Relaxed structures: I41/amd ZrSiO4(110) on P41212 SiO2(101)

3 cells of ZrSiO4(110) on 2 of SiO2(101), with [1-13] along [1-1-1]; the film is strained by +5.0% and −4.9% in the plane and −0.4% along its normal. The learned potential PET-MAD placed the film on the substrate, for up to three pairs of terminations. DFT then relaxed up to 6 Å on each side of the interface, with the rest of the substrate held and the rest of the film rigid, and the same atoms of each slab alone.

The interface (176 O, 64 Si and 24 Zr atoms), relaxed in r2SCAN+rVV10:
264
Lattice="4.9536 8.4577 0 -4.9536 8.4577 0 0 0 51.84" pbc="T T F"
O -1.046 5.023 6.53
O -1.047 13.48 6.53
Si -0.746 5.911 7.745
O -1.033 7.579 7.683
O 3.921 7.579 7.683
Si -0.746 14.369 7.745
O 0.823 5.942 8.285
O 0.823 14.4 8.285
O -0.398 1.629 8.495
O -2.837 9.314 8.495
O 2.117 9.314 8.495
O -0.398 10.087 8.495
Si 1.109 2.041 8.602
Si 1.109 10.499 8.602
Si -1.317 8.712 8.731
Si 3.637 8.712 8.731
O 1.571 3.469 8.948
O 1.571 11.927 8.948
O -1.627 5.465 9.107
O -1.627 13.923 9.107
Si 1.78 5.123 9.239
Si 1.78 13.581 9.239
O -1.165 8.297 10.273
O 3.789 8.297 10.273
O 1.321 5.317 10.765
O 1.321 13.775 10.765
Si -0.966 8.776 11.811
Si 3.987 8.776 11.811
O -1.3 10.358 11.813
O 3.653 10.358 11.813
O -4.385 8.535 12.243
O 0.569 8.535 12.243
O -0.569 4.381 12.346
Si 0.964 4.868 12.253
O -0.569 12.838 12.346
Si 0.964 13.326 12.253
O 1.908 3.646 12.719
O 1.908 12.104 12.719
Si -1.513 3.158 12.813
O -1.908 7.95 12.823
O 3.046 7.95 12.823
Si -1.513 11.616 12.813
O 1.174 6.131 13.232
O 1.174 14.589 13.232
Si -3.441 7.708 13.257
Si 1.512 7.708 13.257
O -1.174 2.687 14.318
O -1.174 11.144 14.318
O -3.651 8.242 14.763
O 1.303 8.242 14.763
Si -0.964 3.22 15.824
O -1.302 4.797 15.848
Si -0.964 11.678 15.824
O -1.303 13.255 15.848
O 0.569 2.978 16.258
Si -3.989 7.77 16.268
Si 0.964 7.77 16.268
O 0.569 11.436 16.258
O -0.569 7.282 16.361
O -0.569 15.74 16.361
O -3.046 6.547 16.734
O 1.908 6.547 16.734
Si -1.513 6.06 16.828
Si 3.441 6.06 16.828
O -1.908 10.851 16.838
O 3.046 10.851 16.838
O -3.779 9.033 17.247
O 1.174 9.033 17.247
Si -3.441 10.61 17.272
Si 1.512 10.61 17.272
O -1.174 5.588 18.333
O -1.174 14.046 18.333
O 1.302 2.685 18.778
O 1.303 11.143 18.778
Si -0.964 6.121 19.839
Si -0.964 14.579 19.839
O -1.302 7.698 19.863
O 3.651 7.698 19.863
Si 0.964 2.213 20.283
O 0.569 5.88 20.273
Si 0.964 10.671 20.283
O 0.569 14.337 20.273
O -0.569 1.726 20.377
O -0.569 10.183 20.377
O -3.046 9.449 20.75
O 1.908 9.449 20.75
Si -1.513 8.961 20.843
Si 3.441 8.961 20.843
O -1.908 5.295 20.853
O 3.046 5.295 20.853
O 1.178 3.467 21.265
Si 1.508 5.042 21.285
O 1.186 11.925 21.262
Si 1.508 13.502 21.292
O -1.046 8.295 22.21
O 3.817 8.781 22.423
O 1.283 5.493 22.82
O 1.195 13.948 22.821
Si -0.898 8.731 23.736
O -1.38 10.284 23.719
Si 4.109 9.017 24.008
O 0.639 8.57 24.169
Si 1.045 4.977 24.329
O -4.275 8.575 24.304
Si 0.886 13.369 24.302
O -0.572 12.693 24.449
O -1.817 7.7 24.546
O -1.048 2.068 24.627
O -0.512 4.606 24.586
O 1.892 3.649 24.723
O 1.92 12.174 24.685
O 3.106 8.06 24.793
Si -1.574 11.467 24.792
Si -1.518 3.504 25.171
Si -3.278 7.675 25.216
O 1.433 6.199 25.296
Si 1.587 7.838 25.258
O 1.121 14.601 25.327
O -1.417 10.638 26.202
O -3.078 8.291 26.678
O 1.241 8.331 26.734
O -1.672 3.851 26.859
O -0.532 6.386 27.082
O 3.255 6.684 27.318
O -0.312 12.545 27.32
O 4.376 9.284 27.374
Si -1.064 11.147 27.707
Si -1.037 5.114 27.847
Zr 1.324 6.728 28.005
Si 3.81 7.958 28.101
Zr -3.685 9.318 28.197
Zr 1.366 12.26 28.265
O 0.166 10.505 28.622
O -2.451 11.071 28.557
O 0.271 4.688 28.711
O -2.358 5.378 28.79
O 0.198 16.07 29.009
O 2.549 8.278 29.096
O 2.495 5.4 29.534
O 0.221 7.723 29.543
O -2.454 8.23 29.533
O 2.501 11.025 29.523
O 0.251 2.094 29.645
O 0.308 13.348 29.691
Si -1.121 2.365 30.435
Zr 1.353 3.795 30.353
Zr -3.586 6.598 30.444
Si -1.114 7.997 30.385
Zr 1.359 9.371 30.383
Si -1.128 13.636 30.408
O -0.707 3.697 31.229
O -0.676 9.288 31.233
O -1.571 12.318 31.222
O -1.559 6.728 31.265
O 3.367 9.59 31.342
O -0.686 14.891 31.309
O 0.914 5.32 31.837
O -3.148 10.677 31.847
O 0.903 10.977 31.823
O 1.795 7.872 31.866
O -4.044 8.131 31.856
O 1.818 13.514 31.881
Zr -1.121 5.18 32.715
Si 1.356 6.589 32.729
Zr 3.832 7.999 32.715
Si -3.598 9.408 32.729
Zr -1.121 10.819 32.715
Si 1.356 12.227 32.729
O 0.023 1.205 33.596
O 2.689 6.335 33.598
O 0.023 6.843 33.596
O -2.265 9.154 33.598
O 2.689 11.973 33.598
O 0.023 12.482 33.596
O 0.023 4.023 34.168
O -2.265 6.337 34.166
O 2.688 9.156 34.166
O 0.023 9.662 34.168
O -2.265 11.975 34.166
O 0.023 15.3 34.168
Zr -1.121 2.362 35.049
Si 1.356 3.769 35.036
Si -3.598 6.588 35.036
Zr -1.121 8 35.049
Si 1.356 9.408 35.036
Zr -1.121 13.639 35.049
O 0.905 2.502 35.918
O 1.806 5.036 35.919
O -3.148 7.855 35.919
O 0.905 8.14 35.918
O 1.806 10.675 35.919
O 0.905 13.779 35.918
O -1.572 3.913 36.496
O -0.671 6.445 36.495
O 3.381 6.732 36.496
O 4.283 9.264 36.495
O -1.572 9.551 36.496
O -0.671 12.084 36.495
Si -1.121 5.179 37.379
Zr 1.355 6.59 37.365
Si 3.833 7.998 37.379
Zr -3.598 9.409 37.365
Si -1.121 10.818 37.379
Zr 1.356 12.228 37.365
O 0.212 4.925 38.248
O -2.454 5.434 38.246
O 2.5 8.253 38.246
O 0.212 10.564 38.248
O -2.454 11.072 38.246
O 0.212 16.202 38.248
O 0.211 2.108 38.816
O 2.5 5.433 38.818
O 0.212 7.746 38.816
O -2.454 8.252 38.818
O 2.5 11.072 38.818
O 0.212 13.385 38.816
Si -1.121 2.36 39.687
Zr 1.356 3.771 39.699
Zr -3.598 6.59 39.699
Si -1.121 7.998 39.687
Zr 1.356 9.41 39.699
Si -1.121 13.636 39.687
O -0.671 3.625 40.573
O -1.572 6.732 40.571
O -0.671 9.264 40.573
O 3.382 9.551 40.571
O -1.572 12.371 40.571
O -0.671 14.902 40.573
O 0.902 5.321 41.135
O 1.808 7.859 41.135
O -4.051 8.14 41.135
O -3.145 10.678 41.135
O 0.902 10.959 41.135
O 1.808 13.498 41.135
Zr -1.121 5.18 42.031
Si 1.355 6.59 42.001
Zr 3.833 8 42.031
Si -3.598 9.409 42.001
Zr -1.121 10.819 42.031
Si 1.355 12.229 42.001
O 0.011 1.233 42.852
O 2.698 6.31 42.855
O 0.011 6.871 42.852
O -2.256 9.129 42.855
O 2.698 11.948 42.855
O 0.011 12.51 42.852
O 0.047 4.184 43.557
O -2.288 6.179 43.555
O 2.666 8.999 43.555
O 0.047 9.823 43.557
O -2.288 11.818 43.555
O 0.047 15.461 43.557
Zr -1.123 2.361 44.204
Zr -1.123 7.999 44.204
Zr -1.123 13.638 44.204
Si 1.356 3.769 44.502
Si -3.598 6.588 44.502
Si 1.356 9.408 44.502
O 0.565 2.595 45.303
O 2.147 4.939 45.309
O -2.806 7.758 45.309
O 0.564 8.233 45.303
O 2.147 10.577 45.309
O 0.565 13.872 45.303

The strained slab of I41/amd ZrSiO4(110) alone (96 O, 24 Si and 24 Zr atoms), relaxed in r2SCAN+rVV10:
144
Lattice="4.9536 8.4577 0 -4.9536 8.4577 0 0 0 32" pbc="T T F"
O -0.34 0.724 6.914
O -1.902 3.995 6.915
O -0.34 6.362 6.914
O 3.052 6.814 6.915
O -1.902 9.633 6.915
O -0.34 12.001 6.914
Si -1.121 5.179 7.712
Si 3.832 7.998 7.712
Si -1.121 10.817 7.712
Zr 1.355 6.589 7.997
Zr -3.598 9.408 7.997
Zr 1.355 12.227 7.997
O 0.191 4.771 8.652
O -2.434 5.588 8.651
O 2.52 8.407 8.651
O 0.191 10.409 8.652
O -2.434 11.226 8.651
O 0.19 16.048 8.652
O 0.224 2.086 9.359
O 2.486 5.454 9.359
O 0.224 7.724 9.359
O -2.468 8.273 9.359
O 2.486 11.093 9.359
O 0.224 13.362 9.359
Si -1.122 2.36 10.208
Zr 1.355 3.769 10.181
Zr -3.598 6.589 10.181
Si -1.122 7.999 10.208
Zr 1.355 9.408 10.181
Si -1.122 13.637 10.208
O -0.67 3.63 11.073
O -1.573 6.728 11.072
O -0.67 9.268 11.073
O 3.381 9.547 11.072
O -1.573 12.367 11.072
O -0.67 14.907 11.073
O 0.904 5.323 11.636
O 1.808 7.853 11.635
O -4.05 8.143 11.636
O -3.146 10.672 11.636
O 0.904 10.962 11.636
O 1.808 13.491 11.636
Zr -1.121 5.18 12.508
Si 1.356 6.588 12.521
Zr 3.832 7.999 12.508
Si -3.598 9.408 12.521
Zr -1.121 10.818 12.508
Si 1.356 12.227 12.521
O 0.023 1.204 13.389
O 2.688 6.335 13.39
O 0.022 6.843 13.389
O -2.265 9.154 13.39
O 2.688 11.973 13.39
O 0.023 12.481 13.389
O 0.023 4.023 13.961
O -2.265 6.336 13.959
O 2.688 9.155 13.959
O 0.023 9.661 13.961
O -2.266 11.975 13.959
O 0.023 15.3 13.961
Zr -1.121 2.361 14.841
Si 1.356 3.769 14.829
Si -3.598 6.588 14.829
Zr -1.121 8 14.841
Si 1.356 9.407 14.829
Zr -1.121 13.638 14.841
O 0.905 2.501 15.71
O 1.806 5.036 15.712
O -3.148 7.855 15.712
O 0.905 8.14 15.71
O 1.805 10.674 15.712
O 0.905 13.778 15.71
O -1.573 3.912 16.289
O -0.671 6.445 16.288
O 3.381 6.731 16.289
O 4.283 9.264 16.288
O -1.573 9.551 16.289
O -0.671 12.083 16.288
Si -1.121 5.179 17.172
Zr 1.355 6.589 17.158
Si 3.833 7.998 17.172
Zr -3.598 9.409 17.158
Si -1.121 10.817 17.172
Zr 1.355 12.228 17.158
O 0.212 4.925 18.04
O -2.454 5.433 18.038
O 2.499 8.252 18.038
O 0.212 10.563 18.04
O -2.454 11.072 18.038
O 0.212 16.202 18.04
O 0.211 2.107 18.609
O 2.5 5.433 18.611
O 0.211 7.746 18.609
O -2.454 8.252 18.611
O 2.5 11.071 18.611
O 0.211 13.384 18.609
Si -1.121 2.359 19.479
Zr 1.356 3.771 19.492
Zr -3.598 6.59 19.492
Si -1.121 7.997 19.479
Zr 1.356 9.409 19.492
Si -1.121 13.636 19.479
O -0.671 3.625 20.366
O -1.572 6.732 20.364
O -0.671 9.263 20.366
O 3.381 9.551 20.364
O -1.572 12.37 20.364
O -0.671 14.902 20.366
O 0.902 5.32 20.927
O 1.808 7.859 20.927
O -4.051 8.14 20.927
O -3.146 10.678 20.927
O 0.902 10.959 20.927
O 1.808 13.497 20.927
Zr -1.121 5.18 21.824
Si 1.355 6.59 21.794
Zr 3.832 7.999 21.824
Si -3.599 9.409 21.794
Zr -1.121 10.818 21.824
Si 1.355 12.228 21.794
O 0.011 1.232 22.644
O 2.698 6.309 22.647
O 0.011 6.871 22.644
O -2.256 9.129 22.647
O 2.698 11.948 22.647
O 0.011 12.509 22.644
O 0.047 4.184 23.35
O -2.288 6.179 23.347
O 2.666 8.998 23.347
O 0.047 9.822 23.35
O -2.288 11.817 23.347
O 0.047 15.461 23.35
Zr -1.124 2.36 23.996
Zr -1.124 7.999 23.996
Zr -1.124 13.637 23.996
Si 1.355 3.769 24.294
Si -3.598 6.588 24.294
Si 1.355 9.407 24.294
O 0.564 2.594 25.095
O 2.147 4.938 25.102
O -2.806 7.757 25.102
O 0.564 8.233 25.095
O 2.147 10.577 25.102
O 0.564 13.871 25.095
